Relaxed structures from a DFT study of one Ar atom in hydrogenated amorphous silicon carbide (SiC:H) with 42% H (modelled as Si40C44H60)

They can include metastable forms, forms that only their symmetry keeps from distorting, and reference structures, such as a clean host or a free molecule. Many lattices were held, and may come from another functional. Learned potentials proposed many of the starting structures, and made any amorphous part.

A cell of the film (44 C, 60 H and 40 Si atoms), relaxed in r2SCAN+rVV10:
144
Lattice="11.2553 -0.079 0.1815 -0.0796 11.4437 -0.0946 0.1815 -0.0948 11.2771" pbc="T T T"
Si 0.398 6.782 0.042
C 0.792 2.995 0.054
H 6.093 7.764 0.105
C 6.626 2.82 0.371
C 2.008 5.901 0.353
C 1.694 0.094 0.609
H 9.584 5.565 0.576
H 1.768 8.854 0.684
H 3.259 3.569 0.879
Si 7.901 1.585 1.006
Si 1.915 4.184 0.988
H 2.701 6.468 0.983
H 4.341 9.969 1.006
C 9.373 2.81 1.09
H 4.458 1.687 1.212
H 6.392 3.507 1.199
Si 8.835 7.986 1.163
Si 11.017 11.254 1.205
H 7.584 5.803 1.312
Si 11.01 2.045 1.569
C 10.696 7.645 1.557
C 8.037 9.683 1.626
H 8.99 3.67 1.656
H 6.973 9.433 1.759
H 11.216 8.54 1.903
C 7.827 6.626 1.998
C 4.194 1.415 2.236
Si 2.377 0.741 2.26
H 6.875 7.013 2.376
H 10.678 6.963 2.421
H 5.399 10.369 2.518
C 7.406 0.958 2.774
C 0.874 1.86 2.829
H 4.024 4.188 2.772
C 1.482 4.634 2.784
H 0.431 4.979 2.76
H 8.363 6.201 2.856
Si 5.547 0.343 3.043
C 10.44 10.802 2.988
Si 8.499 10.89 3.036
H 2.082 5.508 3.059
Si 4.297 2.887 3.427
H 8.565 3.415 3.537
H 9.665 8.155 3.828
H 2.126 10.075 3.783
C 2.025 11.166 3.765
Si 1.442 3.179 3.923
Si 0.372 0.511 4.007
Si 7.548 2.418 3.953
Si 10.151 9.461 4.34
C 5.869 3.121 4.358
H 6.068 5.894 4.355
H 6.982 8.206 4.633
C 2.999 2.462 4.706
C 5.034 0.324 4.874
C 8.638 10.403 4.874
Si 3.159 0.583 5.125
H 9.799 4.695 5.109
H 3.295 5.434 5.139
H 5.219 10.782 5.163
Si 5.734 4.762 5.259
H 0.875 8.579 5.37
Si 5.863 1.794 5.723
C 7.811 1.861 5.728
Si 7.615 9.076 5.665
Si 0.096 3.089 5.752
H 10.22 6.647 5.804
C 11.2 9.01 5.837
C 10.969 1.08 5.931
C 3.95 4.979 5.896
Si 9.104 0.493 6.1
C 9.891 4.166 6.064
H 0.224 9.992 6.209
Si 3.241 3.289 6.335
H 4.413 8.311 6.548
Si 8.279 3.456 6.647
H 6.227 10.96 6.65
H 4.01 5.699 6.717
C 6.817 4.749 6.799
H 10.161 4.924 6.807
Si 10.209 7.707 6.841
C 6.562 9.951 6.839
C 2.574 0.261 6.945
H 2.506 8.987 6.919
C 1.474 3.08 7.102
C 8.407 8.105 7.14
C 4.787 2.365 7.174
Si 1.03 1.225 7.278
H 2.802 7.14 7.518
Si 5.243 8.994 7.573
Si 7.303 6.496 7.734
C 8.771 0.047 7.897
H 0.18 6.1 7.851
Si 2.632 10.097 7.88
H 8.661 2.943 7.986
H 1.254 3.618 8.034
Si 3.979 0.874 8.065
Si 5.786 3.692 8.091
Si 7.873 9.852 8.122
H 7.922 0.692 8.191
H 2.369 5.736 8.428
C 10.974 6.957 8.404
H 10.477 9.783 8.438
C 4.397 10.487 8.413
H 9.584 0.341 8.55
C 2.725 6.773 8.55
C 5.923 7.525 8.638
H 8.4 4.482 8.732
H 6.763 2.913 8.89
C 0.499 0.857 9.067
C 8.203 5.503 9.054
H 3.02 2.673 9.178
C 4.815 4.694 9.344
Si 4.467 6.531 9.31
Si 1.197 7.698 9.259
H 10.844 1.359 9.439
C 1.593 9.558 9.377
H 3.838 4.225 9.49
Si 11.26 10.453 9.509
C 3.308 1.708 9.62
H 10.157 3.072 9.584
Si 9.681 6.352 9.693
C 7.168 9.954 9.93
H 7.57 5.42 9.951
Si 5.354 10.585 10.023
H 9.286 8.611 10.087
Si 7.009 8.117 10.173
H 4.116 1.952 10.315
H 5.337 4.513 10.296
H 5.557 0.557 10.515
Si 1.71 1.373 10.5
C 8.812 7.744 10.542
H 2.635 5.773 10.638
H 4.382 6.891 10.737
H 7.298 3.311 10.864
Si 10.586 3.523 10.936
C 10.496 5.356 11.039
H 4.452 8.596 11.101
Si 2.433 9.858 11.078
C 10.27 10.352 11.078
H 5.873 2.348 11.24
C 4.285 9.673 11.232
H 10.422 9.29 11.294
Si 8.382 10.658 11.296

A cell of the film with one added Ar (1 Ar, 44 C, 60 H and 40 Si atoms), relaxed in r2SCAN+rVV10:
145
Lattice="11.3069 0.6532 0.2007 0.643 11.8084 0.0345 0.1989 0.0314 11.1319" pbc="T T T"
Si 8.933 5.257 0.348
C 3.968 2.872 0.412
H 11.128 6.168 0.528
H 3.043 10.412 0.456
C 10.319 12.185 0.547
H 3.577 1.875 0.619
H 1.615 6.129 0.686
Si 9.071 2.154 0.803
C 7.149 2.274 0.774
Si 5.69 5.441 0.942
H 5.396 6.907 0.938
Si 1.455 8.539 0.874
C 10.853 9.276 1.055
Si 6.555 0.577 1.235
C 10.329 6.088 1.275
Ar 0.923 1.821 1.532
H 1.568 4.541 1.544
C 7.438 5.128 1.617
H 5.537 10.265 1.667
H 5.21 0.702 1.81
Si 3.975 4.062 1.841
C 8.189 8.243 1.855
Si 10.076 7.823 2.037
Si 10.071 10.941 2
H 10.714 5.439 2.069
H 3.142 0.978 2.174
Si 7.47 3.35 2.295
C 2.272 4.653 2.369
C 9.251 2.83 2.538
C 8.224 11.418 2.536
H 10.009 3.604 2.641
C 2.15 8.552 2.602
H 2.271 5.685 2.718
Si 7.558 6.646 2.683
C 5.627 9.967 2.722
H 2.831 7.712 2.793
H 5.034 9.054 2.793
H 2.721 9.474 2.765
Si 7.5 9.729 3.009
C 3.477 1.062 3.204
H 1.917 4.02 3.187
H 9.372 2.104 3.344
H 0.462 6.221 3.269
Si 4.612 2.591 3.467
H 5.33 5.869 3.486
C 6.515 2.486 3.603
H 5.401 7.616 3.64
H 8.673 6.426 3.652
C 5.996 6.71 3.726
H 2.577 1.264 3.81
C 11.011 7.615 3.772
Si 0.731 8.554 3.798
C 10.905 10.687 3.756
Si 4.859 11.269 3.871
H 11.515 11.576 4.002
Si 7.091 0.741 4.068
H 8.051 4.886 4.557
H 3.806 10.551 4.655
H 3.303 5.611 4.864
C 8.044 9.642 4.909
H 0.929 4.245 4.982
C 6.156 11.915 5.007
H 9.291 1.313 5.173
C 4.494 3.185 5.227
H 1.308 8.69 5.165
Si 9.643 10.684 5.215
Si 6.391 3.344 5.259
C 8.46 0.622 5.359
C 7.459 4.843 5.487
Si 6.595 6.494 5.469
Si 10.402 7.171 5.603
H 1.465 2.743 5.698
C 1.47 3.832 5.846
Si 3.253 4.434 5.784
Si 8.287 8.023 5.837
Si 4.88 1.512 6.077
H 9.465 3.33 6.125
Si 6.723 10.5 6.051
H 2.604 0.727 6.296
H 11.484 7.886 6.327
H 5.64 9.496 6.3
H 5.478 6.575 6.445
C 6.532 2.136 6.646
Si 8.803 4.515 6.75
C 3.381 0.966 7.035
H 10.925 9.501 7.009
C 10.208 10.325 6.994
H 0.769 11.719 7.018
Si 7.774 0.847 7.109
H 3.616 4.989 7.109
C 10.162 5.805 7.064
H 11.09 2.513 7.285
Si 0.409 4.165 7.379
H 2.641 7.984 7.46
H 2.979 1.751 7.685
C 8.348 8.138 7.71
C 7.427 11.145 7.698
H 4.17 11.873 7.663
H 5.45 4.273 7.831
Si 11.044 11.648 8.01
Si 6.408 3.167 8.079
Si 8.742 9.851 8.135
C 11.09 3.153 8.171
H 7.372 7.908 8.151
H 11.488 8.415 8.236
H 6.526 6.258 8.321
C 8.053 4.001 8.383
H 3.161 10.595 8.459
H 0.539 2.062 8.638
Si 9.65 7.002 8.55
C 2.751 7.896 8.552
C 9.002 0.995 8.685
H 3.81 7.664 8.743
H 2.457 4.274 8.756
C 1.498 4.806 8.832
H 4.594 2.156 9.042
Si 9.444 2.91 9.056
C 11.206 7.88 9.156
Si 2.358 9.628 9.232
Si 6.481 11.916 9.23
C 5.656 1.97 9.262
Si 7.292 5.469 9.31
Si 1.613 6.616 9.337
H 5.142 11.28 9.349
C 11.858 10.759 9.413
H 0.995 4.373 9.717
H 5.014 4.906 9.886
C 9.13 9.768 9.975
H 0.842 0.736 10.142
C 8.618 6.53 10.133
Si 10.856 9.354 10.231
Si 9.184 11.637 10.313
C 5.974 4.736 10.396
Si 0.903 11.252 10.625
H 3.594 3.299 10.69
H 6.712 8.539 10.702
Si 5.916 2.884 10.834
C 9.79 3.568 10.81
C 7.372 11.567 10.803
H 10.884 3.676 10.872
Si 8.166 8.326 10.967
H 7.186 10.513 11.005
C 2.124 6.945 11.133
H 3.229 6.927 11.146
C 2.335 10.075 11.097

A cell of the film with one added Ar (1 Ar, 44 C, 60 H and 40 Si atoms), relaxed in r2SCAN+rVV10:
145
Lattice="11.3069 0.6532 0.2007 0.643 11.8084 0.0345 0.1989 0.0314 11.1319" pbc="T T T"
Si 8.93 5.259 0.34
C 3.977 2.86 0.399
H 11.123 6.168 0.533
H 3.041 10.393 0.489
H 3.58 1.866 0.618
C 10.313 12.177 0.553
H 1.619 6.109 0.704
Si 9.076 2.146 0.792
C 7.155 2.275 0.764
Si 5.674 5.452 0.926
H 5.395 6.92 0.919
Si 1.448 8.524 0.89
C 10.845 9.271 1.055
Si 6.549 0.581 1.228
C 10.319 6.089 1.275
H 1.532 4.378 1.454
C 7.426 5.135 1.602
H 5.532 10.251 1.645
H 5.201 0.711 1.796
Si 3.958 4.063 1.814
C 8.179 8.248 1.851
Si 10.064 7.82 2.037
Si 10.055 10.928 2
H 10.696 5.438 2.07
H 2.971 1.104 2.234
Si 7.488 3.362 2.274
C 2.196 4.495 2.313
C 9.275 2.826 2.513
C 8.212 11.419 2.531
H 10.076 3.557 2.62
C 2.138 8.515 2.617
H 2.088 5.494 2.734
Si 7.548 6.649 2.673
C 5.614 9.978 2.708
H 2.795 7.655 2.803
H 5.014 9.07 2.799
H 2.729 9.423 2.795
Si 7.486 9.734 3.006
H 1.875 3.773 3.073
C 3.476 1.123 3.204
H 9.332 2.098 3.32
H 0.437 6.188 3.272
Si 4.637 2.631 3.449
H 5.326 5.868 3.483
C 6.538 2.502 3.591
H 8.666 6.427 3.637
H 5.395 7.615 3.638
C 5.992 6.709 3.721
C 10.998 7.592 3.775
Si 0.713 8.526 3.803
C 10.878 10.646 3.752
Si 4.843 11.305 3.83
H 2.691 1.328 3.944
H 11.502 11.519 3.991
Si 7.082 0.746 4.057
Ar 0.33 1.27 4.305
H 8.077 4.903 4.558
H 3.771 10.597 4.602
H 3.304 5.641 4.807
C 8.024 9.648 4.91
H 0.973 4.118 4.993
C 6.135 11.934 4.987
H 9.261 1.321 5.168
C 4.516 3.225 5.214
Si 6.413 3.358 5.248
H 1.287 8.682 5.169
Si 9.631 10.681 5.215
C 8.445 0.617 5.351
C 7.48 4.854 5.484
Si 6.599 6.495 5.463
Si 10.392 7.171 5.605
Si 3.289 4.498 5.77
Si 8.277 8.03 5.835
H 1.628 2.767 5.882
C 1.531 3.857 5.903
Si 6.702 10.515 6.039
Si 4.881 1.54 6.062
H 9.474 3.335 6.133
H 2.608 0.733 6.299
H 11.463 7.903 6.326
H 5.61 9.521 6.291
H 5.483 6.57 6.44
C 6.539 2.146 6.634
Si 8.816 4.523 6.753
C 3.389 0.985 7.028
H 10.92 9.507 7.01
C 10.208 10.334 6.996
H 0.775 11.727 7.027
Si 7.77 0.849 7.103
H 3.679 5.089 7.073
C 10.174 5.813 7.069
H 11.108 2.53 7.285
Si 0.428 4.187 7.397
H 2.652 7.993 7.485
H 2.985 1.762 7.686
C 8.349 8.144 7.708
C 7.417 11.15 7.689
H 4.195 11.892 7.654
H 5.459 4.279 7.823
Si 11.048 11.659 8.014
Si 6.417 3.173 8.069
Si 8.739 9.86 8.13
C 11.103 3.165 8.175
H 7.376 7.914 8.154
H 11.504 8.423 8.235
H 6.53 6.262 8.313
C 8.06 4.006 8.382
H 3.183 10.608 8.498
H 0.549 2.07 8.644
Si 9.656 7.014 8.55
C 2.758 7.907 8.578
C 9.002 1.002 8.681
H 2.483 4.304 8.747
C 1.515 4.817 8.848
H 3.816 7.676 8.773
H 4.602 2.165 9.031
Si 9.453 2.916 9.053
C 5.664 1.976 9.249
C 11.215 7.894 9.158
Si 6.48 11.923 9.223
Si 7.294 5.474 9.304
Si 2.365 9.64 9.256
H 5.139 11.293 9.347
Si 1.617 6.624 9.355
C 11.87 10.79 9.428
H 1.039 4.368 9.739
H 5.015 4.901 9.867
C 9.132 9.774 9.97
C 8.621 6.536 10.127
Si 10.86 9.369 10.233
H 0.876 0.774 10.296
Si 9.183 11.641 10.311
C 5.973 4.738 10.385
H 3.6 3.283 10.677
H 6.714 8.545 10.689
Si 0.913 11.26 10.668
Si 5.921 2.883 10.823
C 9.798 3.567 10.808
C 7.37 11.572 10.795
H 10.893 3.672 10.889
Si 8.166 8.333 10.961
H 7.182 10.518 10.996
C 2.333 10.062 11.126
C 2.122 6.933 11.154
H 3.227 6.924 11.166

A cell of the film with one added Ar (1 Ar, 44 C, 60 H and 40 Si atoms), relaxed in r2SCAN+rVV10:
145
Lattice="11.3069 0.6532 0.2007 0.643 11.8084 0.0345 0.1989 0.0314 11.1319" pbc="T T T"
C 1.897 6.891 0.069
H 3.003 6.872 0.083
Si 8.934 5.261 0.344
C 3.99 2.858 0.397
H 11.117 6.182 0.534
H 3.027 10.406 0.523
C 10.308 12.186 0.549
H 3.59 1.864 0.606
Si 9.084 2.151 0.797
C 7.164 2.275 0.769
H 1.584 6.122 0.77
Si 5.679 5.448 0.935
H 5.404 6.917 0.933
Si 1.433 8.535 0.909
C 10.834 9.286 1.061
Si 6.546 0.585 1.228
C 10.317 6.1 1.28
H 1.533 4.33 1.393
C 7.436 5.126 1.604
H 5.509 10.235 1.667
H 5.196 0.716 1.797
Si 3.952 4.057 1.816
C 8.172 8.25 1.852
Si 10.057 7.833 2.037
Si 10.045 10.95 1.995
H 10.704 5.455 2.075
H 3.013 1.074 2.19
Si 7.5 3.355 2.284
C 2.169 4.453 2.273
C 9.297 2.824 2.524
C 8.203 11.421 2.53
H 10.086 3.573 2.61
C 2.121 8.529 2.637
H 2.029 5.446 2.7
Si 7.572 6.637 2.67
C 5.602 9.977 2.732
H 2.747 7.647 2.82
H 5.003 9.07 2.842
H 2.74 9.419 2.805
H 1.843 3.718 3.018
Si 7.482 9.735 3.011
C 3.441 1.119 3.194
H 9.396 2.101 3.335
H 0.455 6.256 3.263
Si 4.621 2.619 3.449
H 5.345 5.867 3.485
C 6.53 2.497 3.586
H 8.701 6.416 3.622
H 5.46 7.613 3.626
C 6.028 6.694 3.723
C 10.875 10.713 3.735
C 10.988 7.63 3.773
Si 0.679 8.582 3.8
Si 4.836 11.319 3.843
H 2.593 1.317 3.874
H 11.496 11.595 3.98
Si 7.088 0.751 4.057
H 8.127 4.846 4.534
H 3.76 10.651 4.628
H 3.254 5.509 4.667
C 8.04 9.652 4.91
H 0.918 4.201 4.975
C 6.145 11.936 4.989
H 9.288 1.324 5.16
C 4.514 3.197 5.216
Si 6.415 3.349 5.244
H 1.167 8.77 5.184
Si 9.639 10.7 5.214
C 8.457 0.635 5.352
C 7.524 4.821 5.457
Si 6.656 6.464 5.454
Ar 3.668 8.117 5.46
Si 10.415 7.179 5.61
H 1.478 2.726 5.723
Si 3.247 4.443 5.707
C 1.475 3.818 5.843
Si 8.302 8.036 5.84
Si 6.726 10.526 6.045
Si 4.887 1.53 6.07
H 9.514 3.322 6.157
H 2.61 0.746 6.29
H 11.517 7.88 6.322
H 5.662 9.531 6.342
H 5.574 6.474 6.464
C 6.541 2.15 6.637
Si 8.836 4.513 6.752
C 3.389 0.981 7.029
H 3.612 5.131 6.971
H 10.927 9.509 7.009
C 10.217 10.339 6.996
H 0.78 11.729 7.016
Si 7.784 0.864 7.106
C 10.182 5.815 7.072
H 11.13 2.514 7.314
Si 0.433 4.174 7.385
H 2.575 7.986 7.568
H 2.989 1.762 7.685
C 8.355 8.15 7.711
C 7.436 11.166 7.689
H 4.178 11.884 7.652
H 5.451 4.286 7.818
Si 11.058 11.663 8.016
Si 6.416 3.183 8.067
Si 8.747 9.867 8.131
C 11.112 3.163 8.192
H 7.379 7.919 8.15
H 6.529 6.273 8.327
H 11.521 8.41 8.25
C 8.063 4.014 8.38
H 3.205 10.585 8.525
Si 9.658 7.015 8.555
C 2.738 7.9 8.647
C 9.012 1.009 8.682
H 0.553 2.085 8.678
H 2.515 4.332 8.714
C 1.534 4.815 8.833
H 3.804 7.665 8.791
H 4.609 2.17 9.039
Si 9.456 2.921 9.058
C 5.673 1.984 9.249
C 11.213 7.893 9.174
Si 6.487 11.932 9.218
Si 7.298 5.48 9.309
Si 2.368 9.639 9.293
H 5.147 11.3 9.333
Si 1.604 6.61 9.4
C 11.876 10.796 9.435
H 1.076 4.323 9.711
H 5.021 4.902 9.873
C 9.132 9.782 9.971
C 8.623 6.539 10.132
Si 10.859 9.377 10.238
H 0.878 0.78 10.308
Si 9.182 11.65 10.309
C 5.979 4.741 10.391
H 3.616 3.287 10.676
H 6.714 8.548 10.685
Si 0.91 11.268 10.677
Si 5.933 2.887 10.826
C 9.802 3.573 10.813
C 7.369 11.578 10.794
H 10.897 3.678 10.891
Si 8.165 8.336 10.962
H 7.181 10.523 10.992
C 2.323 10.074 11.153

A cell of the film with one added Ar (1 Ar, 44 C, 60 H and 40 Si atoms), relaxed in r2SCAN+rVV10:
145
Lattice="11.3069 0.6532 0.2007 0.643 11.8084 0.0345 0.1989 0.0314 11.1319" pbc="T T T"
C 1.918 6.99 0.067
H 3.023 6.971 0.084
Si 8.952 5.312 0.341
C 3.971 2.909 0.403
H 3.027 10.49 0.511
C 10.312 12.235 0.52
H 3.568 1.914 0.605
H 11.173 6.179 0.63
Si 9.077 2.197 0.783
C 7.157 2.321 0.765
H 1.605 6.206 0.753
Si 5.686 5.469 0.921
H 5.397 6.938 0.919
Si 1.435 8.626 0.906
C 10.838 9.347 1.042
Si 6.555 0.623 1.208
C 10.321 6.141 1.319
H 1.536 4.491 1.578
C 7.439 5.171 1.599
H 5.571 10.304 1.599
H 5.206 0.748 1.78
Si 3.968 4.09 1.841
C 8.179 8.299 1.812
Si 10.066 7.898 2.026
Si 10.064 11.002 1.973
H 3.016 1.066 2.192
H 10.632 5.505 2.156
Si 7.489 3.394 2.288
C 2.253 4.642 2.389
C 9.287 2.854 2.516
C 8.227 11.461 2.504
H 10.073 3.603 2.618
Si 7.518 6.708 2.639
C 2.121 8.671 2.635
H 2.214 5.684 2.712
H 5.038 9.091 2.709
C 5.635 10.004 2.654
H 2.826 7.848 2.778
H 2.677 9.605 2.777
Si 7.506 9.768 2.965
C 3.437 1.103 3.2
H 1.935 4.018 3.23
H 9.385 2.124 3.32
H 0.462 6.359 3.263
H 5.27 5.944 3.414
Si 4.592 2.625 3.481
C 6.516 2.532 3.594
H 8.625 6.518 3.608
H 5.395 7.681 3.633
C 5.959 6.752 3.698
C 10.896 10.787 3.72
C 11.009 7.742 3.794
Si 0.694 8.668 3.822
Si 4.871 11.299 3.808
H 2.583 1.279 3.878
Si 7.116 0.777 4.028
H 11.48 11.691 3.972
H 7.99 4.913 4.545
H 10.063 5.413 4.564
H 3.852 10.555 4.611
C 8.08 9.629 4.864
C 6.208 11.906 4.928
H 9.321 1.314 5.148
H 1.403 4.829 5.214
Si 10.105 6.747 5.239
Ar 3.085 6.989 5.16
H 1.176 8.831 5.222
Si 9.653 10.709 5.182
C 8.473 0.646 5.336
C 4.506 3.124 5.264
Si 6.391 3.347 5.274
H 1.181 3.093 5.4
C 7.434 4.873 5.495
Si 6.526 6.506 5.457
Si 8.241 7.988 5.786
C 1.521 3.999 5.92
Si 6.763 10.502 5.997
Si 4.948 1.428 6.057
H 9.532 3.442 6.1
H 2.603 0.867 6.317
H 5.671 9.509 6.252
Si 3.308 3.889 6.43
H 5.421 6.561 6.438
C 6.562 2.135 6.647
Si 8.831 4.593 6.74
C 3.488 0.643 6.931
H 3.712 5.224 6.911
H 10.927 9.48 6.957
C 10.238 10.333 6.955
H 4.235 11.363 6.971
H 0.785 11.754 6.966
Si 7.809 0.866 7.09
C 10.216 5.921 7.11
H 11.162 2.58 7.269
Si 0.424 4.252 7.426
H 2.702 8.055 7.543
H 3.327 3.077 7.672
C 8.383 8.165 7.652
C 7.445 11.169 7.658
H 5.517 4.309 7.794
H 3.259 0.968 7.944
Si 11.08 11.674 7.976
Si 6.456 3.19 8.066
H 7.414 7.924 8.101
Si 8.759 9.879 8.092
C 11.143 3.205 8.166
H 11.548 8.488 8.226
H 6.559 6.292 8.302
C 8.095 4.042 8.37
Si 9.693 7.077 8.538
H 3.22 10.665 8.536
C 9.033 1.025 8.65
H 0.596 2.123 8.636
C 2.794 7.962 8.634
H 3.849 7.729 8.843
H 2.39 4.297 8.937
C 1.467 4.889 8.916
H 4.631 2.22 8.996
Si 9.492 2.953 9.037
C 11.242 7.969 9.149
C 5.684 2.01 9.25
Si 6.492 11.952 9.198
Si 7.324 5.509 9.299
Si 2.392 9.703 9.283
H 5.151 11.324 9.301
Si 1.627 6.692 9.396
C 11.896 10.846 9.412
H 0.883 4.514 9.779
H 5.035 4.945 9.846
C 9.142 9.816 9.933
C 8.649 6.585 10.116
Si 10.873 9.437 10.218
H 0.874 0.849 10.274
Si 9.193 11.685 10.277
C 5.988 4.774 10.371
Si 0.915 11.335 10.645
H 3.601 3.348 10.685
H 6.726 8.581 10.654
Si 5.921 2.923 10.822
C 9.815 3.613 10.801
C 7.383 11.611 10.773
H 10.911 3.701 10.898
Si 8.179 8.375 10.931
H 7.208 10.556 10.981
C 2.329 10.151 11.136

A cell of the film with one added Ar (1 Ar, 44 C, 60 H and 40 Si atoms), relaxed in r2SCAN+rVV10:
145
Lattice="11.3069 0.6532 0.2007 0.643 11.8084 0.0345 0.1989 0.0314 11.1319" pbc="T T T"
Si 8.97 5.228 0.365
C 4.069 2.928 0.502
H 2.996 10.445 0.507
H 11.167 6.147 0.57
C 10.252 12.113 0.587
H 1.633 6.131 0.719
H 3.652 1.963 0.767
Si 9.092 2.103 0.817
C 7.185 2.247 0.799
H 5.493 6.931 0.942
Si 1.449 8.532 0.894
Si 5.745 5.459 0.956
C 10.848 9.244 1.071
Si 6.555 0.557 1.251
C 10.354 6.063 1.301
H 1.623 4.408 1.461
C 7.483 5.105 1.64
H 5.538 10.22 1.661
H 5.212 0.701 1.831
Si 4.037 4.131 1.901
C 8.194 8.22 1.872
Si 10.036 10.893 2.028
H 10.726 5.416 2.102
Si 10.083 7.796 2.057
H 3.028 1.069 2.21
Si 7.53 3.328 2.313
C 2.259 4.562 2.336
C 9.325 2.779 2.542
H 10.121 3.52 2.623
C 2.152 8.531 2.617
C 8.207 11.387 2.561
H 2.129 5.575 2.715
Si 7.584 6.624 2.707
C 5.614 9.955 2.726
H 2.822 7.68 2.799
H 5.002 9.056 2.823
H 2.732 9.446 2.789
Si 7.487 9.704 3.03
H 1.919 3.867 3.111
C 3.459 1.112 3.214
H 0.466 6.198 3.291
H 9.42 2.058 3.355
Si 4.646 2.618 3.484
H 5.348 5.859 3.505
C 6.556 2.479 3.618
H 8.698 6.417 3.68
C 6.021 6.692 3.745
H 5.437 7.606 3.655
C 11.019 7.596 3.792
Si 0.734 8.535 3.815
C 10.897 10.656 3.769
Si 4.853 11.294 3.845
H 2.609 1.312 3.891
H 11.499 11.554 4.002
Si 7.103 0.722 4.076
H 8.081 4.875 4.577
H 3.794 10.58 4.626
H 3.328 5.596 4.849
C 8.038 9.62 4.927
H 0.965 4.266 4.992
C 6.162 11.91 4.993
H 9.306 1.284 5.176
C 4.532 3.187 5.246
H 1.316 8.68 5.179
Si 9.643 10.658 5.232
Si 6.425 3.332 5.277
C 8.472 0.599 5.369
C 7.49 4.828 5.507
Si 6.614 6.472 5.489
Si 10.414 7.159 5.621
H 1.483 2.748 5.682
Si 3.283 4.434 5.789
C 1.498 3.833 5.85
Si 8.295 8.004 5.855
H 2.677 0.624 6.091
Si 4.902 1.502 6.066
H 9.494 3.316 6.129
Si 6.718 10.492 6.051
H 11.495 7.878 6.342
H 5.622 9.504 6.305
H 5.493 6.546 6.462
C 6.55 2.116 6.662
Si 8.837 4.499 6.763
C 3.35 0.933 6.903
H 10.934 9.48 7.023
C 10.214 10.301 7.009
Si 7.792 0.827 7.119
H 3.641 5.005 7.11
C 10.189 5.791 7.075
H 0.777 11.693 7.053
H 11.107 2.501 7.278
H 2.854 1.744 7.437
Si 0.436 4.153 7.387
H 2.656 7.999 7.497
H 4.095 11.878 7.595
C 8.36 8.113 7.726
C 7.44 11.129 7.697
H 5.494 4.26 7.852
Si 11.043 11.623 8.034
Si 6.455 3.154 8.093
Si 8.746 9.828 8.146
C 11.113 3.133 8.169
H 7.387 7.88 8.169
H 6.566 6.234 8.328
H 11.504 8.403 8.254
C 8.096 3.983 8.396
H 3.148 10.589 8.48
H 0.566 2.036 8.625
Si 9.671 6.982 8.562
C 2.76 7.901 8.589
C 9.007 0.971 8.706
H 2.482 4.263 8.775
C 1.521 4.794 8.846
H 3.82 7.678 8.784
H 4.668 2.196 9.025
Si 9.476 2.883 9.071
C 11.22 7.86 9.169
Si 6.498 11.908 9.225
C 5.711 1.97 9.287
Si 7.33 5.451 9.321
Si 2.346 9.633 9.269
H 5.168 11.255 9.28
Si 1.628 6.605 9.358
C 11.842 10.731 9.439
H 1.015 4.359 9.728
Ar 2.68 1.254 9.886
H 5.059 4.895 9.906
C 9.122 9.738 9.99
C 8.651 6.505 10.149
Si 10.849 9.323 10.248
H 0.49 0.77 10.25
Si 9.161 11.599 10.337
C 6.021 4.734 10.417
H 6.721 8.5 10.708
Si 0.808 11.209 10.677
H 3.676 3.364 10.802
C 9.824 3.526 10.831
C 7.348 11.542 10.817
Si 5.969 2.885 10.864
H 10.921 3.625 10.91
Si 8.174 8.297 10.981
H 7.156 10.487 11.015
C 2.303 10.097 11.131
C 2.136 6.941 11.154
H 3.241 6.932 11.168
